Relaxed surfaces of Ag2CdSiTe4 (I-42m)

Miller indices refer to the conventional cell with roughly a = 6.4 Å, c = 12.8 Å. A slab's termination, or an adsorbate's site, needn't be the most stable one. Unless it was free, the lattice is the bulk crystal's, which may come from another functional.

A (001) slab with CO added as an adsorbate (4 Ag, 1 C, 2 Cd, 1 O, 2 Si and 8 Te atoms), relaxed in r2SCAN with the first 9 atoms held:
18
Lattice="6.3069 0 0 0 6.3069 0 0 0 27.0975" pbc="T T F"
Ag 0 3.153 7.27
Te 1.635 1.146 7.551
Te 4.672 5.16 7.551
Si 0 0 9.149
Cd 3.153 3.153 9.052
Te 4.953 1.528 10.669
Te 1.354 4.779 10.669
Ag 3.153 0 12.065
Ag 0 3.153 12.533
Te 1.797 1.636 13.922
Te 4.508 4.67 13.936
Cd 0.015 0.02 15.508
Si 3.131 3.151 15.455
Te 4.768 1.986 17.018
Te 1.606 4.443 17.033
Ag 3.783 5.898 17.729
C 4.809 4.915 19.349
O 4.937 4.532 20.406

A (001) slab (4 Ag, 2 Cd, 2 Si and 8 Te atoms), relaxed in r2SCAN with the first 9 atoms held:
16
Lattice="6.3069 0 0 0 6.3069 0 0 0 27.0975" pbc="T T F"
Ag 0 3.153 7.27
Te 1.635 1.146 7.551
Te 4.672 5.16 7.551
Si 0 0 9.149
Cd 3.153 3.153 9.052
Te 4.953 1.528 10.669
Te 1.354 4.779 10.669
Ag 3.153 0 12.065
Ag 0 3.153 12.533
Te 1.799 1.626 13.929
Te 4.508 4.68 13.929
Si 3.155 3.152 15.448
Cd 0.004 6.305 15.547
Te 4.789 2.007 17.047
Te 1.521 4.3 17.047
Ag 3.157 6.306 17.329

A (001) slab with H added as an adsorbate (4 Ag, 2 Cd, 1 H, 2 Si and 8 Te atoms, net moment 1 μB), relaxed in r2SCAN with the first 9 atoms held:
17
Lattice="6.3069 0 0 0 6.3069 0 0 0 27.0975" pbc="T T F"
Ag 0 3.153 7.27
Te 1.635 1.146 7.551
Te 4.672 5.16 7.551
Si 0 0 9.149
Cd 3.153 3.153 9.052
Te 4.953 1.528 10.669
Te 1.354 4.779 10.669
Ag 3.153 0 12.065
Ag 0 3.153 12.533
Te 1.656 1.463 13.757
Te 4.826 4.914 14.127
H 3.036 2.434 15.213
Cd 0.339 0.1 15.807
Si 3.815 3.517 15.95
Te 2.096 4.688 17.423
Te 5.486 2.329 17.453
Ag 3.759 0.384 17.589

A (001) slab with H added as an adsorbate (4 Ag, 2 Cd, 1 H, 2 Si and 8 Te atoms, net moment 1 μB), relaxed in r2SCAN with the first 9 atoms held:
17
Lattice="6.3069 0 0 0 6.3069 0 0 0 27.0975" pbc="T T F"
Ag 0 3.153 7.27
Te 1.635 1.146 7.551
Te 4.672 5.16 7.551
Si 0 0 9.149
Cd 3.153 3.153 9.052
Te 4.953 1.528 10.669
Te 1.354 4.779 10.669
Ag 3.153 0 12.065
Ag 0 3.153 12.533
Te 1.721 1.649 14
Te 4.581 4.708 13.962
Si 3.068 3.257 15.488
Cd 6.152 0.198 15.711
Ag 2.89 5.647 16.438
Te 4.248 1.766 17.129
Te 0.725 5.08 18.04
H 0.835 0.207 18.878

A (001) slab with H added as an adsorbate (4 Ag, 2 Cd, 1 H, 2 Si and 8 Te atoms), relaxed in r2SCAN with the first 9 atoms held:
17
Lattice="6.3069 0 0 0 6.3069 0 0 0 27.0975" pbc="T T F"
Ag 0 3.153 7.27
Te 1.635 1.146 7.551
Te 4.672 5.16 7.551
Si 0 0 9.149
Cd 3.153 3.153 9.052
Te 4.953 1.528 10.669
Te 1.354 4.779 10.669
Ag 3.153 0 12.065
Ag 0 3.153 12.533
Te 1.771 1.618 13.942
Te 4.54 4.693 13.926
Si 3.206 3.136 15.418
Cd 0.017 6.225 15.633
Te 4.685 1.839 17.003
Te 1.728 4.311 17.11
Ag 2.217 0.873 17.496
H 0.628 0.607 17.897

A (001) slab with H added as an adsorbate (4 Ag, 2 Cd, 1 H, 2 Si and 8 Te atoms), relaxed in r2SCAN with the first 9 atoms held:
17
Lattice="6.3069 0 0 0 6.3069 0 0 0 27.0975" pbc="T T F"
Ag 0 3.153 7.27
Te 1.635 1.146 7.551
Te 4.672 5.16 7.551
Si 0 0 9.149
Cd 3.153 3.153 9.052
Te 4.953 1.528 10.669
Te 1.354 4.779 10.669
Ag 3.153 0 12.065
Ag 0 3.153 12.533
Te 4.601 4.736 14.024
H 0.759 2.601 14.139
Te 1.905 1.277 14.299
Si 3.308 3.149 15.653
Cd 6.244 6.116 15.885
Te 4.951 1.983 17.264
Te 1.63 4.262 17.289
Ag 3.298 6.271 17.385

A (001) slab with C added as an adsorbate (4 Ag, 1 C, 2 Cd, 2 Si and 8 Te atoms), relaxed in RPBE with the first 11 atoms held:
17
Lattice="6.4554 0 0 0 6.4554 0 0 0 27.391" pbc="T T F"
Ag 0 3.228 7.188
Te 2.042 1.589 7.597
Te 4.413 4.867 7.597
Cd 0 0 9.116
Si 3.228 3.228 9.224
Te 4.761 1.833 10.766
Te 1.695 4.623 10.766
Ag 3.228 0 12.254
Ag 0 3.228 12.637
Te 1.533 1.395 14.125
Te 4.922 5.06 14.125
Si 0.049 6.364 15.545
Cd 2.324 2.522 16.573
C 0.849 6.065 17.202
Ag 3.014 0.02 17.61
Te 5.539 1.013 17.708
Te 1.29 4.334 18.422

A (001) slab with O added as an adsorbate (4 Ag, 2 Cd, 1 O, 2 Si and 8 Te atoms), relaxed in RPBE with the first 11 atoms held:
17
Lattice="6.4554 0 0 0 6.4554 0 0 0 27.391" pbc="T T F"
Ag 0 3.228 7.188
Te 2.042 1.589 7.597
Te 4.413 4.867 7.597
Cd 0 0 9.116
Si 3.228 3.228 9.224
Te 4.761 1.833 10.766
Te 1.695 4.623 10.766
Ag 3.228 0 12.254
Ag 0 3.228 12.637
Te 1.533 1.395 14.125
Te 4.922 5.06 14.125
Si 0.05 6.381 15.642
Cd 3.472 3.014 15.812
O 0.756 5.076 16.348
Te 5.54 1.578 17.354
Te 1.852 4.375 17.906
Ag 3.674 6.267 17.966

A (001) slab (4 Ag, 2 Cd, 2 Si and 8 Te atoms), relaxed in RPBE with the first 11 atoms held:
16
Lattice="6.4554 0 0 0 6.4554 0 0 0 27.391" pbc="T T F"
Ag 0 3.228 7.188
Te 2.042 1.589 7.597
Te 4.413 4.867 7.597
Cd 0 0 9.116
Si 3.228 3.228 9.224
Te 4.761 1.833 10.766
Te 1.695 4.623 10.766
Ag 3.228 0 12.254
Ag 0 3.228 12.637
Te 1.533 1.395 14.125
Te 4.922 5.06 14.125
Si 0.001 6.452 15.666
Cd 3.234 3.218 15.77
Te 5.27 1.634 17.295
Te 1.186 4.814 17.291
Ag 3.227 6.452 17.701

A (001) slab with H added as an adsorbate (4 Ag, 2 Cd, 1 H, 2 Si and 8 Te atoms), relaxed in RPBE with the first 11 atoms held:
17
Lattice="6.4554 0 0 0 6.4554 0 0 0 27.391" pbc="T T F"
Ag 0 3.228 7.188
Te 2.042 1.589 7.597
Te 4.413 4.867 7.597
Cd 0 0 9.116
Si 3.228 3.228 9.224
Te 4.761 1.833 10.766
Te 1.695 4.623 10.766
Ag 3.228 0 12.254
Ag 0 3.228 12.637
Te 1.533 1.395 14.125
Te 4.922 5.06 14.125
H 0.071 2.404 14.312
Cd 3.243 3.294 15.769
Si 6.406 6.372 15.85
Te 5.153 1.682 17.361
Te 1.216 4.673 17.406
Ag 3.176 6.421 17.726

A (001) slab (6 Ag, 3 Cd, 3 Si and 12 Te atoms), relaxed in r2SCAN+rVV10:
24
Lattice="6.1889 0 0 0 6.1889 0 0 0 33.1575" pbc="T T F"
Ag 0 3.094 8.293
Te 1.63 1.103 8.561
Te 4.559 5.086 8.561
Cd 3.094 3.094 10.072
Si 0 0 10.181
Te 4.827 1.488 11.713
Te 1.362 4.701 11.713
Ag 3.094 0 13.23
Ag 0 3.094 13.503
Te 1.724 1.642 15.024
Te 4.465 4.547 15.024
Cd 0 0 16.579
Si 3.094 3.094 16.579
Te 4.465 1.642 18.134
Te 1.724 4.547 18.134
Ag 0 3.094 19.655
Ag 3.094 0 19.927
Te 1.362 1.488 21.444
Te 4.827 4.701 21.444
Si 0 0 22.976
Cd 3.094 3.094 23.086
Te 4.559 1.103 24.596
Te 1.63 5.086 24.596
Ag 0 3.094 24.864

A (102) slab (10 Ag, 5 Cd, 5 Si and 20 Te atoms), relaxed in r2SCAN+rVV10:
40
Lattice="6.1889 0 0 0 17.595 0 0 0 23.4659" pbc="T T F"
Te 4.649 9.043 6.522
Te 4.41 0.051 6.747
Te 4.823 13.666 7.313
Te 4.808 4.475 7.384
Cd 3.466 6.967 7.818
Ag 3.791 11.194 7.902
Ag 3.365 2.246 7.978
Si 3.739 15.737 8.113
Ag 5.604 9.033 9.056
Ag 5.485 0.022 9.27
Te 1.145 6.704 9.448
Te 1.15 2.231 9.513
Si 6.125 4.474 9.503
Te 1.663 15.799 9.469
Te 1.682 10.872 9.623
Cd 0.22 13.243 9.654
Ag 2.855 6.854 11.542
Te 4.59 4.631 11.569
Te 4.545 9.004 11.625
Cd 2.967 2.267 11.733
Si 3.068 11.064 11.733
Te 4.545 13.124 11.841
Ag 2.855 15.275 11.924
Te 4.59 17.498 11.897
Cd 0.22 8.886 13.811
Te 1.682 11.257 13.843
Si 6.125 0.06 13.963
Te 1.15 2.302 13.953
Te 1.663 6.33 13.997
Te 1.145 15.425 14.018
Ag 5.485 4.512 14.195
Ag 5.604 13.096 14.41
Si 3.739 6.391 15.353
Ag 3.365 2.288 15.488
Ag 3.791 10.935 15.564
Cd 3.466 15.161 15.648
Te 4.808 0.059 16.081
Te 4.823 8.462 16.153
Te 4.41 4.483 16.719
Te 4.649 13.086 16.943

A (101) slab (12 Ag, 6 Cd, 6 Si and 24 Te atoms), relaxed in r2SCAN+rVV10 with the first 22 atoms held:
48
Lattice="7.6318 0 0 -2.6131 11.3147 0 0 0 31.0403" pbc="T T F"
Te 1.238 4.378 11.907
Te 3.747 10.035 11.907
Cd 5.122 1.113 12.747
Cd 0 6.77 12.747
Te 2.518 0.425 13.587
Te 5.027 6.082 13.587
Ag 1.307 2.806 14.133
Ag 3.816 8.463 14.133
Te 6.361 2.407 14.927
Te 1.238 8.065 14.927
Si 5.122 4.498 15.52
Si 0 10.156 15.52
Te 2.741 4.013 16.113
Te 5.251 9.67 16.113
Ag 6.429 0.534 16.907
Ag 1.307 6.191 16.907
Te 6.361 5.491 17.454
Te 1.238 11.148 17.454
Cd 2.613 2.226 18.294
Cd 5.122 7.883 18.294
Te 0.009 1.538 19.133
Te 2.518 7.195 19.133
Te -0.103 4.899 7.789
Te 2.256 10.143 7.779
Cd 6.978 -0.001 9.018
Ag 4.293 1.136 9.002
Te 1.523 1.587 9.112
Te 3.497 6.793 9.063
Ag -1.451 6.798 9.155
Si 0.074 3.596 9.806
Si 2.41 8.814 9.971
Te 5.338 2.957 10.612
Te -0.029 8.596 10.617
Ag -1.329 11.007 11.17
Ag 3.804 5.222 11.252
Ag -0.931 4.058 19.822
Ag 1.464 9.658 19.828
Te 3.99 3.527 20.355
Te -1.277 9.252 20.448
Si 2.577 5.507 21.09
Si 0.099 0.108 21.221
Te 2.648 11.116 21.841
Ag -1.489 6.957 21.874
Te 0.344 4.97 22.026
Ag 3.065 1.767 22.091
Cd 3.656 8.63 22.164
Te 3.842 6.156 23.209
Te 1.054 0.708 23.386

A (103) slab (6 Ag, 3 Cd, 3 Si and 12 Te atoms), relaxed in r2SCAN+rVV10 with the first 10 atoms held:
24
Lattice="6.1889 0 0 -3.0945 11.1926 0 0 0 24.3736" pbc="T T F"
Ag 3.094 10.372 10.259
Te 1.41 1.48 10.657
Si 0 3.493 11.123
Te 1.41 5.506 11.589
Ag 0 7.806 11.988
Te 1.685 9.877 12.54
Cd 3.094 0.926 12.852
Te 4.779 3.168 13.164
Ag 3.094 5.239 13.716
Te -1.685 7.539 14.115
Te 1.502 6.535 7.13
Te 1.578 10.58 7.86
Si 0.546 8.425 8.267
Te 5.084 3.806 8.881
Ag 3.655 1.517 9.153
Cd 3.136 5.768 9.331
Te -1.456 8.233 9.683
Si 3.199 9.66 14.595
Ag 0.622 3.64 14.799
Te 1.234 0.714 15.031
Cd 0.639 6.925 15.686
Ag 0.148 10.749 16.201
Te 2.218 4.834 16.451
Te 2.104 9.155 16.809

A (001) slab (8 Ag, 4 Cd, 4 Si and 16 Te atoms), relaxed in r2SCAN+rVV10 with the first 10 atoms held:
32
Lattice="6.1889 0 0 0 6.1889 0 0 0 39.41" pbc="T T F"
Cd 0 0 16.579
Si 3.094 3.094 16.579
Te 4.504 1.685 18.09
Te 1.685 4.504 18.09
Ag 3.094 0 19.705
Ag 0 3.094 19.705
Te 1.41 1.41 21.32
Te 4.779 4.779 21.32
Si 0 0 22.831
Cd 3.094 3.094 22.831
Ag 0 3.094 8.296
Te 1.631 1.103 8.568
Te 4.558 5.086 8.568
Cd 3.094 3.094 10.08
Si 0 0 10.186
Te 4.838 1.498 11.719
Te 1.351 4.691 11.719
Ag 3.094 0 13.203
Ag 0 3.094 13.535
Te 1.738 1.628 15.022
Te 4.451 4.561 15.022
Te 4.832 1.467 24.388
Te 1.357 4.722 24.388
Ag 3.094 0 25.875
Ag 0 3.094 26.207
Te 1.743 1.597 27.691
Te 4.446 4.592 27.691
Si 3.094 3.094 29.224
Cd 0 0 29.33
Te 4.725 1.991 30.842
Te 1.464 4.198 30.842
Ag 3.094 0 31.114
